Relaxed structures from a DFT study of Li on Si's site in SiC (P63mc)

They can include metastable forms and reference structures, such as a clean host or a free molecule. Learned potentials proposed many of the starting structures, and made any amorphous part.

A periodic cell (C48LiSi47, charge +1), relaxed in HSE06:
96
Lattice="0 0 10.0772 9.2335 5.3309 0 0 10.6619 0" pbc="T T T"
Si 1.546 2.71 0.014
Si 4.615 2.666 0
Si 3.082 5.336 0.002
Si 6.127 5.31 0.019
Si 1.575 7.982 0.015
Si 4.62 7.993 -0.001
Si 7.704 8.033 0.019
Li 0.068 10.639 0.004
Si 3.113 10.639 0.017
Si 6.157 10.658 0.004
Si 7.662 13.303 0.014
C 1.539 2.67 1.892
C 4.616 2.667 1.884
C 3.076 5.333 1.884
C 6.149 5.331 1.896
C 1.539 7.996 1.892
C 4.615 7.997 1.884
C 7.692 8.001 1.895
C 3.079 10.662 1.893
C 6.153 10.661 1.885
C 9.232 10.662 1.882
C 7.691 13.326 1.893
C 9.224 5.335 2.12
Si 3.08 1.781 2.521
Si 4.606 4.44 2.522
Si 7.659 4.425 2.542
Si 1.538 4.452 2.519
Si 3.081 7.104 2.52
Si 6.148 7.111 2.523
Si 9.231 7.146 2.54
Si 1.566 9.756 2.535
Si 4.622 9.77 2.521
Si 7.691 9.782 2.522
Si 6.147 12.433 2.521
Si 9.23 12.433 2.521
C 3.076 1.778 4.411
C 1.538 4.447 4.407
C 4.612 4.442 4.411
C 7.686 4.439 4.439
C 3.079 7.108 4.408
C 6.154 7.108 4.414
C 9.232 7.114 4.438
C 1.54 9.773 4.433
C 4.617 9.773 4.409
C 7.692 9.776 4.41
C 6.15 12.437 4.409
C 9.231 12.438 4.411
Si 1.544 2.676 5.032
Si 4.616 2.667 5.034
Si -0.001 5.33 5.033
Si 3.077 5.333 5.031
Si 6.145 5.333 5.037
Si 9.231 5.331 5.044
Si 1.541 7.989 5.031
Si 4.615 7.998 5.034
Si 7.688 8.004 5.035
Si 3.086 10.664 5.031
Si 6.154 10.662 5.032
Si 7.688 13.318 5.034
C 1.54 2.679 6.912
C 4.613 2.665 6.923
C -0.001 5.333 6.921
C 3.078 5.333 6.918
C 6.146 5.326 6.92
C 1.547 7.991 6.913
C 4.617 7.997 6.922
C 7.694 8.006 6.919
C 3.087 10.657 6.913
C 6.154 10.661 6.919
C 7.682 13.319 6.915
C 0.002 10.66 6.962
Si 1.561 0.905 7.521
Si 0.002 3.559 7.548
Si 3.08 3.56 7.549
Si 6.152 3.551 7.549
Si 1.54 6.217 7.548
Si 7.678 6.229 7.529
Si 3.08 8.884 7.547
Si 7.692 11.544 7.55
Si 4.619 11.551 7.549
Si 9.23 14.188 7.524
Si 4.613 6.222 7.551
Si 6.154 8.888 7.55
C 1.739 1.009 9.374
C 0.004 3.558 9.447
C 3.09 3.57 9.446
C 1.54 6.214 9.444
C 4.607 6.225 9.447
C 7.517 6.322 9.391
C 3.083 8.884 9.447
C 6.151 8.888 9.446
C 7.688 11.533 9.446
C 4.624 11.554 9.445
C 9.228 13.991 9.377
C 6.155 14.214 9.448
Si 9.232 10.666 10.075

A periodic cell (C48LiSi47, net moment 3 μB), relaxed in HSE06:
96
Lattice="0 0 10.0772 9.2335 5.3309 0 0 10.6619 0" pbc="T T T"
Si 1.537 2.688 0.01
Si 4.61 2.662 0.001
Si 3.079 5.334 0.007
Si 6.142 5.321 0.008
Si 1.56 7.99 0.009
Si 4.624 7.99 -0.001
Si 7.7 8.018 0.008
Si 3.096 10.647 0.011
Si 6.157 10.661 0.007
Si 9.231 10.673 -0.001
Si 7.679 13.32 0.009
C 1.538 2.674 1.892
C 4.612 2.663 1.888
C 3.078 5.329 1.892
C 6.149 5.327 1.891
C 1.547 7.992 1.892
C 4.622 7.992 1.888
C 7.695 8.007 1.891
C 3.083 10.658 1.893
C 6.152 10.663 1.893
C 9.232 10.668 1.888
C 7.687 13.323 1.892
C 0 0.001 2.056
Si 3.072 1.775 2.518
Si 1.535 4.45 2.523
Si 4.612 4.438 2.523
Si 7.685 4.437 2.518
Si 3.083 7.104 2.522
Si 6.16 7.105 2.517
Si 9.231 7.119 2.517
Si 1.546 9.766 2.518
Si 4.619 9.767 2.523
Si 7.692 9.781 2.522
Si 6.148 12.437 2.523
Si 9.232 12.444 2.518
C 0 1.791 4.422
C 3.075 1.776 4.412
C 1.538 4.45 4.413
C 4.611 4.438 4.414
C 7.684 4.437 4.423
C 3.084 7.103 4.413
C 6.158 7.107 4.412
C 1.55 9.767 4.423
C 4.621 9.769 4.414
C 7.693 9.782 4.414
C 6.148 12.436 4.415
C 9.232 12.441 4.413
Si 0.001 0.001 5.019
Si 1.54 2.674 5.034
Si 4.612 2.663 5.042
Si 0 5.335 5.039
Si 3.078 5.33 5.041
Si 6.149 5.328 5.033
Si 1.546 7.992 5.032
Si 4.621 7.994 5.039
Si 7.695 8.005 5.033
Si 3.084 10.659 5.034
Si 6.154 10.663 5.041
Si 7.688 13.324 5.034
C -0.001 -0.001 6.93
C 1.537 2.674 6.917
C 4.614 2.664 6.931
C -0.001 5.335 6.928
C 3.078 5.332 6.928
C 6.151 5.327 6.917
C 1.546 7.993 6.915
C 4.62 7.995 6.928
C 7.696 8.005 6.915
C 3.083 10.655 6.917
C 6.155 10.662 6.929
C 7.687 13.324 6.917
Si 1.549 0.894 7.535
Si 7.686 6.227 7.541
Si 0.001 8.873 7.54
Si 0 3.557 7.555
Si 3.077 3.556 7.558
Si 6.156 3.554 7.555
Si 1.54 6.222 7.559
Si 4.619 6.218 7.559
Si 3.08 8.882 7.555
Si 6.159 8.885 7.559
Si 4.616 11.548 7.558
Si 7.694 11.552 7.56
C 1.72 0.993 9.382
C 7.523 6.323 9.386
C 0.003 8.683 9.386
C 0.002 3.566 9.452
C 3.083 3.566 9.454
C 6.149 3.55 9.452
C 1.547 6.21 9.453
C 4.602 6.218 9.454
C 3.089 8.88 9.452
C 6.151 8.898 9.454
C 4.627 11.548 9.453
C 7.684 11.538 9.455
Li 0.003 10.66 10.018

A periodic cell (C48LiSi47, charge -1, net moment 2 μB), relaxed in HSE06:
96
Lattice="0 0 10.0772 9.2335 5.3309 0 0 10.6619 0" pbc="T T T"
Si 3.082 5.334 0.005
Si 6.143 5.323 0.009
Si 1.557 8.002 0.007
Si 7.708 8.01 0.005
Si 6.161 10.663 0.005
Si 7.681 13.32 0.009
C 1.536 2.665 1.881
C 4.609 2.661 1.888
C 0 5.333 1.888
C 3.074 5.332 1.893
C 6.142 5.326 1.895
C 1.544 7.994 1.893
C 4.619 7.996 1.888
C 7.694 8.003 1.891
C 3.077 10.661 1.883
C 6.155 10.659 1.894
C 7.684 13.319 1.895
C 9.21 5.317 2.04
Si 3.065 1.771 2.515
Si 1.535 4.436 2.515
Si 4.607 4.436 2.522
Si 7.686 4.439 2.522
Si 3.079 7.107 2.521
Si 6.157 7.105 2.515
Si 9.231 7.097 2.506
Si 1.528 9.778 2.506
Si 4.609 9.774 2.516
Si 7.694 9.775 2.522
Si 6.145 12.436 2.522
Si 9.23 12.442 2.517
C 3.073 1.775 4.413
C 1.537 4.447 4.41
C 4.607 4.438 4.416
C 7.674 4.432 4.429
C 3.082 7.106 4.415
C 6.155 7.106 4.412
C 9.231 7.119 4.418
C 1.547 9.767 4.418
C 4.62 9.77 4.411
C 7.694 9.779 4.415
C 6.147 12.434 4.416
C 9.232 12.441 4.414
Si 1.535 2.67 5.036
Si 4.609 2.661 5.042
Si 0.002 5.334 5.04
Si 3.075 5.331 5.041
Si 6.147 5.325 5.038
Si 9.231 5.33 5.024
Si 1.544 7.998 5.036
Si 4.62 7.996 5.04
Si 7.697 8 5.034
Si 3.08 10.657 5.038
Si 6.154 10.66 5.042
Si 7.686 13.324 5.038
C 0.007 0.004 6.925
C 1.539 2.676 6.912
C 4.613 2.663 6.93
C 0.002 5.336 6.928
C 3.078 5.334 6.928
C 6.149 5.326 6.92
C 1.544 7.997 6.919
C 4.621 7.996 6.928
C 7.698 8.001 6.917
C 3.086 10.656 6.913
C 6.159 10.661 6.928
C 7.687 13.323 6.921
Si 7.695 6.218 7.546
Si 9.232 14.217 7.548
Si 1.561 0.902 7.584
Si 0.006 3.553 7.556
Si 3.074 3.555 7.566
Si 6.155 3.553 7.558
Si 1.542 6.226 7.561
Si 4.62 6.22 7.563
Si 3.08 8.89 7.557
Si 6.162 8.884 7.56
Si 4.615 11.546 7.566
Si 7.697 11.552 7.565
C 1.685 0.973 9.384
C 0.01 3.561 9.45
C 7.521 6.312 9.391
C 9.227 14.021 9.393
C 3.09 3.583 9.457
C 6.151 3.551 9.453
C 1.549 6.217 9.454
C 4.603 6.226 9.457
C 3.089 8.89 9.451
C 6.157 8.896 9.454
C 4.647 11.545 9.458
C 7.694 11.535 9.459
Li 0.088 0.051 10.022
Si 1.557 2.641 10.054
Si 4.61 2.661 10.072
Si 0.006 5.332 10.074
Si 4.621 8 10.074
Si 3.065 10.69 10.055

A periodic cell (C48LiSi47, charge -3), relaxed in HSE06:
96
Lattice="0 0 10.0772 9.2335 5.3309 0 0 10.6619 0" pbc="T T T"
C 1.537 2.666 1.885
C 4.616 2.667 1.887
C 3.076 5.331 1.893
C 6.156 5.33 1.886
C 1.54 7.997 1.886
C 4.615 7.996 1.888
C 7.695 7.998 1.886
C 3.078 10.661 1.886
C 6.154 10.663 1.893
C 9.232 10.662 1.887
C 7.694 13.329 1.886
C 0 -0.001 2.036
Si 3.068 1.772 2.508
Si 1.536 4.434 2.51
Si 4.623 4.447 2.511
Si 7.729 4.463 2.51
Si -0.001 7.117 2.509
Si 3.07 7.112 2.512
Si 6.162 7.103 2.508
Si 9.231 7.066 2.509
Si 1.503 9.793 2.51
Si 4.609 9.776 2.511
Si 7.693 9.765 2.51
Si 6.161 12.445 2.51
C 3.076 1.776 4.412
C 1.536 4.447 4.41
C 4.611 4.44 4.41
C 7.676 4.432 4.428
C -0.001 7.11 4.412
C 3.082 7.104 4.411
C 6.157 7.107 4.412
C 9.232 7.13 4.427
C 1.559 9.761 4.428
C 4.621 9.77 4.411
C 7.693 9.779 4.41
C 6.15 12.438 4.409
Si 0.002 0 5.033
Si 1.532 2.668 5.043
Si 4.612 2.663 5.04
Si 3.077 5.329 5.038
Si 6.157 5.323 5.043
Si 1.545 8.001 5.044
Si 4.621 7.993 5.039
Si 7.702 8 5.043
Si 3.077 10.655 5.044
Si 6.155 10.664 5.038
Si 9.232 10.667 5.04
Si 7.689 13.333 5.043
C 0 0 6.921
C 1.54 2.675 6.917
C 4.615 2.665 6.928
C 3.078 5.331 6.925
C 6.147 5.328 6.916
C 1.548 7.989 6.917
C 4.62 7.995 6.927
C 7.693 8.007 6.916
C 3.088 10.657 6.918
C 6.155 10.662 6.925
C 9.232 10.664 6.928
C 7.686 13.322 6.917
Si 1.543 0.89 7.596
Si 0 3.547 7.562
Si 3.074 3.552 7.572
Si 6.162 3.559 7.562
Si 1.539 6.224 7.571
Si 4.623 6.216 7.572
Si 7.694 6.222 7.596
Si 0.001 8.882 7.596
Si 3.074 8.887 7.562
Si 6.162 8.883 7.573
Si 4.613 11.548 7.572
Si 7.695 11.557 7.572
C 7.559 6.301 9.39
C 0.003 8.726 9.39
C 1.679 11.63 9.39
C 0 3.553 9.452
C 3.091 3.578 9.461
C 6.159 3.558 9.452
C 1.553 6.196 9.461
C 4.592 6.222 9.461
C 3.078 8.884 9.452
C 6.143 8.91 9.461
C 7.684 11.529 9.461
C 4.643 11.551 9.461
Si 1.547 2.628 10.053
Si 4.621 2.669 10.066
Si -0.001 5.325 10.066
Si 3.078 5.333 10.075
Si 6.185 5.359 10.054
Si 1.504 8.007 10.054
Si 4.613 8 10.067
Si 7.686 7.96 10.054
Li 0.005 10.663 10.063
Si 3.051 10.686 10.054
Si 6.156 10.663 10.076
Si 7.731 13.34 10.054

A periodic cell (C48LiSi47, charge -2, net moment 1 μB), relaxed in HSE06:
96
Lattice="0 0 10.0772 9.2335 5.3309 0 0 10.6619 0" pbc="T T T"
Si 3.086 5.329 0.001
Si 6.144 5.305 0.011
Si 7.715 8.019 0.013
Li 0.099 10.648 0.039
Si 6.161 10.656 0.001
C 1.54 2.669 1.888
C 0.001 5.333 1.887
C 3.08 5.333 1.891
C 6.153 5.327 1.895
C 1.537 8.001 1.882
C 4.616 7.996 1.886
C 7.698 8 1.896
C 3.074 10.662 1.885
C 6.154 10.658 1.892
C 4.615 13.324 1.887
C 7.691 13.325 1.886
C 9.221 5.343 2.04
Si 0.005 1.747 2.521
Si 3.068 1.771 2.512
Si 1.538 4.438 2.512
Si 4.616 4.438 2.517
Si 3.068 7.114 2.51
Si 6.158 7.106 2.513
Si 1.502 9.794 2.508
Si 4.605 9.777 2.511
Si 7.696 9.776 2.518
Si 6.158 12.44 2.511
Si 9.232 12.449 2.509
Si 7.724 15.116 2.517
C 0 1.803 4.43
C 3.072 1.775 4.413
C 4.609 4.437 4.412
C 7.673 4.431 4.428
C 1.538 4.451 4.409
C 3.082 7.107 4.407
C 6.159 7.106 4.413
C 1.554 9.765 4.422
C 4.619 9.77 4.408
C 7.694 9.781 4.413
C 6.147 12.434 4.408
C 9.232 12.444 4.41
Si 0 0.002 5.019
Si 1.534 2.674 5.043
Si 0.002 5.34 5.039
Si 3.076 5.333 5.037
Si 6.153 5.321 5.035
Si 1.544 8.002 5.038
Si 4.619 7.995 5.036
Si 7.702 8.004 5.037
Si 3.076 10.654 5.04
Si 6.153 10.662 5.038
Si 4.61 13.321 5.04
Si 7.685 13.328 5.04
C 1.539 2.677 6.917
C 0 5.336 6.928
C 3.078 5.331 6.926
C 6.146 5.325 6.917
C 1.544 7.992 6.912
C 4.618 7.994 6.927
C 7.693 8.006 6.92
C 0.007 10.657 6.917
C 3.084 10.656 6.915
C 6.156 10.662 6.926
C 4.613 13.324 6.93
C 7.685 13.322 6.914
Si 7.701 6.213 7.524
Si 1.548 0.896 7.588
Si 0.006 3.554 7.558
Si 3.074 3.552 7.57
Si 1.54 6.229 7.569
Si 4.618 6.217 7.561
Si 3.07 8.887 7.558
Si 6.157 8.884 7.561
Si 4.611 11.543 7.568
Si 7.695 11.557 7.572
Si 6.16 14.21 7.558
Si 9.23 14.205 7.589
C 1.672 0.978 9.387
C 7.509 6.323 9.371
C 3.078 8.884 9.449
C 9.219 14.075 9.387
C 0.012 3.561 9.452
C 3.096 3.577 9.461
C 1.562 6.206 9.459
C 4.613 6.222 9.456
C 6.151 8.884 9.455
C 4.64 11.537 9.459
C 7.683 11.524 9.462
C 6.157 14.203 9.452
Si 1.559 2.639 10.059
Si 0.007 5.339 10.069
Si 1.503 8.012 10.053
Si 4.609 7.998 10.071
Si 3.05 10.684 10.055
Si 4.617 13.317 10.069
Si 7.73 13.329 10.057

A periodic cell (C48LiSi47, charge +1), relaxed in DD-RSH-CAM:
96
Lattice="0 0 10.0772 9.2335 5.3309 0 0 10.6619 0" pbc="T T T"
Si 1.546 2.71 0.013
Si 4.615 2.666 0
Si 3.082 5.337 0.002
Si 6.127 5.311 0.018
Si 1.575 7.981 0.015
Si 4.62 7.994 -0.001
Si 7.704 8.033 0.019
Li 0.068 10.639 0.004
Si 3.113 10.64 0.017
Si 6.157 10.658 0.004
Si 7.662 13.303 0.014
C 1.539 2.669 1.891
C 4.617 2.667 1.884
C 3.076 5.333 1.884
C 6.15 5.331 1.896
C 1.539 7.997 1.892
C 4.615 7.997 1.884
C 7.693 8.001 1.895
C 3.078 10.662 1.893
C 6.153 10.661 1.885
C 9.232 10.662 1.883
C 7.691 13.326 1.893
C 9.224 5.335 2.119
Si 3.08 1.781 2.521
Si 4.606 4.44 2.522
Si 7.659 4.425 2.542
Si 1.538 4.451 2.519
Si 3.08 7.104 2.52
Si 6.148 7.111 2.523
Si 9.231 7.145 2.541
Si 1.566 9.757 2.535
Si 4.621 9.77 2.521
Si 7.691 9.782 2.521
Si 6.147 12.433 2.52
Si 9.23 12.433 2.521
C 3.076 1.778 4.411
C 1.538 4.447 4.407
C 4.613 4.442 4.411
C 7.686 4.439 4.439
C 3.078 7.108 4.409
C 6.153 7.108 4.415
C 9.232 7.114 4.438
C 1.54 9.773 4.434
C 4.617 9.773 4.409
C 7.692 9.776 4.41
C 6.15 12.437 4.409
C 9.231 12.438 4.412
Si 1.544 2.676 5.032
Si 4.616 2.667 5.034
Si -0.001 5.33 5.033
Si 3.077 5.333 5.031
Si 6.145 5.333 5.037
Si 9.231 5.331 5.043
Si 1.541 7.989 5.031
Si 4.614 7.998 5.034
Si 7.689 8.004 5.035
Si 3.086 10.664 5.031
Si 6.154 10.662 5.031
Si 7.688 13.318 5.034
C 1.54 2.679 6.912
C 4.614 2.665 6.923
C -0.001 5.333 6.921
C 3.078 5.332 6.918
C 6.146 5.327 6.92
C 1.547 7.99 6.913
C 4.617 7.997 6.922
C 7.694 8.006 6.919
C 3.087 10.657 6.913
C 6.154 10.662 6.919
C 7.682 13.319 6.915
C 0.002 10.66 6.962
Si 1.561 0.905 7.521
Si 0.002 3.559 7.548
Si 3.08 3.56 7.55
Si 6.152 3.551 7.549
Si 1.54 6.217 7.548
Si 7.678 6.229 7.529
Si 3.08 8.884 7.547
Si 4.62 11.551 7.549
Si 9.23 14.188 7.524
Si 4.613 6.222 7.551
Si 6.154 8.888 7.55
Si 7.692 11.544 7.55
C 1.738 1.009 9.375
C 0.004 3.557 9.448
C 3.091 3.57 9.446
C 1.54 6.214 9.444
C 4.607 6.226 9.447
C 7.517 6.323 9.391
C 3.083 8.884 9.447
C 6.15 8.888 9.446
C 7.689 11.532 9.447
C 4.624 11.554 9.445
C 9.228 13.992 9.377
C 6.156 14.215 9.448
Si 9.232 10.665 10.075

A periodic cell (C48LiSi47, net moment 3 μB), relaxed in DD-RSH-CAM:
96
Lattice="0 0 10.0772 9.2335 5.3309 0 0 10.6619 0" pbc="T T T"
Si 1.537 2.688 0.009
Si 4.611 2.662 0
Si 3.08 5.334 0.006
Si 6.142 5.321 0.007
Si 1.56 7.99 0.009
Si 4.624 7.99 -0.001
Si 7.7 8.018 0.008
Si 3.096 10.648 0.01
Si 6.157 10.661 0.007
Si 7.679 13.319 0.008
C 1.538 2.674 1.892
C 4.612 2.663 1.888
C 3.078 5.329 1.892
C 6.149 5.327 1.891
C 1.546 7.992 1.891
C 4.621 7.992 1.888
C 7.695 8.007 1.891
C 3.083 10.658 1.893
C 6.152 10.663 1.893
C 9.232 10.668 1.887
C 7.687 13.324 1.892
C 0 0.001 2.057
Si 3.072 1.775 2.518
Si 1.535 4.449 2.523
Si 4.612 4.439 2.523
Si 7.684 4.437 2.519
Si 3.083 7.104 2.522
Si 6.159 7.105 2.517
Si 9.231 7.119 2.518
Si 1.546 9.766 2.518
Si 4.619 9.767 2.523
Si 7.692 9.781 2.522
Si 6.149 12.437 2.523
Si 9.232 12.443 2.518
C 0 1.791 4.423
C 3.075 1.776 4.412
C 1.538 4.45 4.413
C 4.611 4.438 4.414
C 7.684 4.437 4.423
C 3.084 7.103 4.413
C 6.158 7.107 4.412
C 1.55 9.767 4.423
C 4.621 9.769 4.414
C 7.693 9.782 4.414
C 6.148 12.436 4.414
C 9.232 12.441 4.413
Si 0.001 0.001 5.02
Si 1.54 2.674 5.034
Si 4.612 2.663 5.042
Si 0 5.335 5.039
Si 3.078 5.33 5.04
Si 6.149 5.328 5.033
Si 1.546 7.992 5.032
Si 4.621 7.994 5.039
Si 7.695 8.005 5.033
Si 3.085 10.659 5.034
Si 6.154 10.663 5.041
Si 7.688 13.324 5.034
C -0.001 -0.001 6.93
C 1.537 2.674 6.917
C 4.614 2.664 6.931
C -0.001 5.335 6.928
C 3.078 5.332 6.928
C 6.15 5.327 6.917
C 1.546 7.993 6.915
C 4.62 7.995 6.928
C 7.696 8.005 6.915
C 3.083 10.655 6.917
C 6.155 10.662 6.928
C 7.687 13.324 6.917
Si 1.549 0.894 7.535
Si 7.686 6.227 7.54
Si 0.001 8.873 7.54
Si 0.001 3.557 7.555
Si 3.077 3.556 7.558
Si 6.156 3.555 7.555
Si 1.54 6.222 7.559
Si 4.619 6.218 7.56
Si 3.08 8.883 7.555
Si 6.159 8.885 7.559
Si 4.616 11.548 7.558
Si 7.694 11.551 7.56
C 1.719 0.992 9.382
C 7.524 6.323 9.386
C 0.004 8.684 9.386
C 0.002 3.566 9.452
C 3.083 3.566 9.454
C 6.15 3.551 9.452
C 1.547 6.21 9.453
C 4.601 6.218 9.454
C 3.089 8.88 9.452
C 6.15 8.898 9.454
C 4.627 11.549 9.454
C 7.685 11.537 9.455
Li 0.003 10.66 10.019
Si 9.231 10.672 10.076

A periodic cell (C48LiSi47, charge -1, net moment 2 μB), relaxed in DD-RSH-CAM:
96
Lattice="0 0 10.0772 9.2335 5.3309 0 0 10.6619 0" pbc="T T T"
Si 3.082 5.335 0.004
Si 6.143 5.323 0.008
Si 1.556 8.001 0.006
Si 7.707 8.01 0.004
Si 6.161 10.663 0.004
Si 7.682 13.319 0.008
C 1.537 2.665 1.881
C 4.609 2.662 1.888
C 0 5.333 1.887
C 3.074 5.332 1.893
C 6.143 5.326 1.894
C 1.543 7.994 1.892
C 4.618 7.996 1.887
C 7.694 8.002 1.89
C 3.077 10.661 1.882
C 6.154 10.659 1.893
C 7.684 13.32 1.895
C 9.21 5.317 2.042
Si 3.065 1.771 2.516
Si 1.535 4.435 2.515
Si 4.608 4.436 2.522
Si 7.685 4.438 2.522
Si 3.079 7.107 2.521
Si 6.156 7.105 2.515
Si 9.231 7.098 2.507
Si 1.529 9.777 2.507
Si 4.609 9.774 2.516
Si 7.694 9.775 2.521
Si 6.146 12.436 2.522
Si 9.23 12.441 2.517
C 3.073 1.774 4.414
C 1.537 4.447 4.41
C 4.607 4.438 4.415
C 7.675 4.432 4.429
C 3.082 7.106 4.415
C 6.155 7.106 4.412
C 9.231 7.119 4.418
C 1.547 9.767 4.419
C 4.62 9.77 4.411
C 7.694 9.779 4.415
C 6.147 12.434 4.415
C 9.232 12.441 4.414
Si 1.535 2.67 5.037
Si 4.609 2.661 5.042
Si 0.002 5.334 5.04
Si 3.075 5.331 5.041
Si 6.147 5.325 5.037
Si 9.231 5.33 5.025
Si 1.544 7.998 5.036
Si 4.62 7.996 5.04
Si 7.697 8 5.034
Si 3.08 10.657 5.038
Si 6.154 10.66 5.042
Si 7.686 13.324 5.038
C 0.008 0.004 6.927
C 1.539 2.676 6.912
C 4.613 2.663 6.93
C 0.002 5.336 6.928
C 3.078 5.334 6.928
C 6.149 5.326 6.92
C 1.544 7.997 6.919
C 4.621 7.996 6.928
C 7.698 8.001 6.917
C 3.086 10.656 6.913
C 6.159 10.661 6.928
C 7.687 13.323 6.92
Si 7.695 6.218 7.546
Si 9.232 14.217 7.548
Si 1.562 0.902 7.585
Si 0.006 3.553 7.556
Si 3.074 3.555 7.566
Si 6.155 3.553 7.558
Si 1.542 6.226 7.561
Si 4.62 6.22 7.563
Si 3.08 8.89 7.557
Si 6.163 8.884 7.56
Si 4.615 11.546 7.566
Si 7.697 11.552 7.565
C 1.683 0.972 9.386
C 0.01 3.56 9.45
C 7.522 6.311 9.391
C 9.227 14.021 9.394
C 3.09 3.583 9.458
C 6.152 3.552 9.453
C 1.549 6.216 9.454
C 4.603 6.226 9.457
C 3.088 8.891 9.451
C 6.156 8.896 9.454
C 4.647 11.545 9.458
C 7.694 11.535 9.459
Li 0.088 0.051 10.023
Si 1.557 2.641 10.053
Si 4.61 2.661 10.072
Si 0.006 5.332 10.073
Si 4.621 8 10.073
Si 3.066 10.69 10.055

A periodic cell (C48LiSi47, charge -3), relaxed in DD-RSH-CAM:
96
Lattice="0 0 10.0772 9.2335 5.3309 0 0 10.6619 0" pbc="T T T"
C 1.536 2.665 1.885
C 4.616 2.667 1.886
C 3.076 5.331 1.892
C 6.157 5.33 1.885
C 1.54 7.998 1.885
C 4.615 7.996 1.887
C 7.695 7.997 1.885
C 3.077 10.661 1.886
C 6.154 10.663 1.893
C 9.232 10.661 1.887
C 7.695 13.329 1.885
C 0 -0.001 2.034
Si 3.068 1.773 2.508
Si 1.536 4.434 2.51
Si 4.623 4.447 2.51
Si 7.729 4.463 2.511
Si -0.001 7.116 2.509
Si 3.069 7.112 2.511
Si 6.162 7.104 2.509
Si 9.231 7.066 2.51
Si 1.503 9.793 2.511
Si 4.608 9.776 2.511
Si 7.693 9.765 2.51
Si 6.161 12.446 2.51
C 3.075 1.776 4.412
C 1.536 4.447 4.41
C 4.611 4.44 4.41
C 7.676 4.432 4.429
C -0.001 7.11 4.412
C 3.082 7.104 4.411
C 6.158 7.107 4.412
C 9.232 7.13 4.428
C 1.559 9.761 4.429
C 4.621 9.77 4.41
C 7.693 9.779 4.41
C 6.15 12.438 4.409
Si 0.002 0 5.033
Si 1.531 2.668 5.044
Si 4.612 2.663 5.04
Si 3.077 5.329 5.038
Si 6.157 5.323 5.043
Si 1.545 8.001 5.045
Si 4.621 7.993 5.039
Si 7.702 8 5.044
Si 3.077 10.655 5.045
Si 6.155 10.664 5.038
Si 9.232 10.667 5.04
Si 7.689 13.333 5.044
C 0 -0.001 6.923
C 1.539 2.675 6.917
C 4.615 2.665 6.928
C 3.078 5.331 6.925
C 6.147 5.328 6.916
C 1.548 7.989 6.918
C 4.62 7.995 6.927
C 7.693 8.007 6.917
C 3.087 10.656 6.918
C 6.155 10.662 6.924
C 9.232 10.664 6.928
C 7.686 13.322 6.917
Si 1.544 0.891 7.596
Si 0 3.548 7.562
Si 3.074 3.552 7.572
Si 6.162 3.559 7.562
Si 1.539 6.224 7.572
Si 4.623 6.216 7.572
Si 7.693 6.222 7.596
Si 0.002 8.881 7.596
Si 3.074 8.887 7.562
Si 6.162 8.883 7.573
Si 4.613 11.548 7.572
Si 7.695 11.557 7.572
C 7.561 6.3 9.391
C 0.003 8.728 9.391
C 1.678 11.629 9.391
C 0 3.551 9.452
C 3.092 3.578 9.462
C 6.16 3.559 9.452
C 1.553 6.195 9.461
C 4.591 6.222 9.462
C 3.077 8.885 9.452
C 6.143 8.911 9.462
C 7.684 11.529 9.462
C 4.644 11.552 9.462
Si 1.548 2.628 10.053
Si 4.622 2.67 10.065
Si -0.001 5.324 10.065
Si 3.078 5.333 10.075
Si 6.184 5.36 10.053
Si 1.504 8.006 10.053
Si 4.612 8 10.066
Si 7.685 7.961 10.053
Li 0.005 10.663 10.062
Si 3.051 10.687 10.053
Si 6.156 10.663 10.075
Si 7.732 13.34 10.053

A periodic cell (C48LiSi47, charge -2, net moment 1 μB), relaxed in DD-RSH-CAM:
96
Lattice="0 0 10.0772 9.2335 5.3309 0 0 10.6619 0" pbc="T T T"
Si 3.085 5.328 0
Si 6.146 5.307 0.011
Si 7.713 8.019 0.013
Li 0.099 10.635 0.034
Si 6.16 10.658 0.001
C 1.539 2.668 1.887
C 0.001 5.333 1.887
C 3.08 5.332 1.891
C 6.154 5.327 1.894
C 1.538 8.001 1.882
C 4.616 7.996 1.886
C 7.698 8.001 1.895
C 3.072 10.661 1.884
C 6.153 10.658 1.892
C 4.615 13.324 1.887
C 7.692 13.326 1.886
C 9.219 5.342 2.033
Si 0.004 1.745 2.52
Si 3.067 1.771 2.511
Si 1.537 4.438 2.511
Si 4.615 4.438 2.517
Si 3.068 7.114 2.51
Si 6.158 7.106 2.512
Si 1.5 9.794 2.507
Si 4.604 9.776 2.511
Si 7.695 9.776 2.517
Si 6.159 12.441 2.511
Si 9.232 12.449 2.509
Si 7.724 15.116 2.516
C -0.001 1.802 4.429
C 3.071 1.775 4.413
C 4.609 4.438 4.412
C 7.674 4.431 4.427
C 1.538 4.451 4.409
C 3.082 7.106 4.407
C 6.159 7.106 4.412
C 1.552 9.765 4.421
C 4.619 9.77 4.408
C 7.694 9.782 4.412
C 6.147 12.435 4.409
C 9.232 12.444 4.411
Si 0 0.002 5.022
Si 1.533 2.674 5.043
Si 0.001 5.34 5.039
Si 3.076 5.333 5.037
Si 6.153 5.32 5.035
Si 1.545 8.002 5.039
Si 4.619 7.995 5.036
Si 7.702 8.005 5.037
Si 3.075 10.654 5.04
Si 6.153 10.662 5.038
Si 4.61 13.322 5.039
Si 7.685 13.329 5.04
C 1.539 2.676 6.917
C 4.614 2.663 6.929
C 0 5.336 6.928
C 3.078 5.331 6.926
C 6.148 5.326 6.917
C 1.545 7.992 6.913
C 4.619 7.994 6.926
C 7.693 8.006 6.918
C 0.006 10.657 6.921
C 3.083 10.657 6.915
C 6.156 10.662 6.926
C 7.687 13.322 6.914
Si 7.702 6.215 7.527
Si 1.549 0.896 7.59
Si 0.006 3.554 7.558
Si 3.074 3.552 7.57
Si 1.542 6.228 7.569
Si 4.618 6.217 7.561
Si 3.071 8.887 7.558
Si 6.158 8.885 7.561
Si 4.611 11.544 7.568
Si 7.695 11.557 7.571
Si 6.161 14.211 7.558
Si 9.232 14.204 7.593
C 1.668 0.976 9.389
C 7.509 6.328 9.372
C 3.077 8.884 9.449
C 9.223 14.074 9.39
C 0.012 3.56 9.452
C 3.096 3.575 9.461
C 1.563 6.204 9.459
C 4.612 6.222 9.456
C 6.151 8.886 9.456
C 4.639 11.538 9.459
C 7.683 11.525 9.462
C 6.16 14.205 9.453
Si 1.558 2.637 10.059
Si 0.007 5.338 10.069
Si 1.503 8.01 10.053
Si 4.608 7.999 10.071
Si 3.049 10.684 10.055
Si 4.618 13.318 10.069
Si 7.733 13.33 10.057
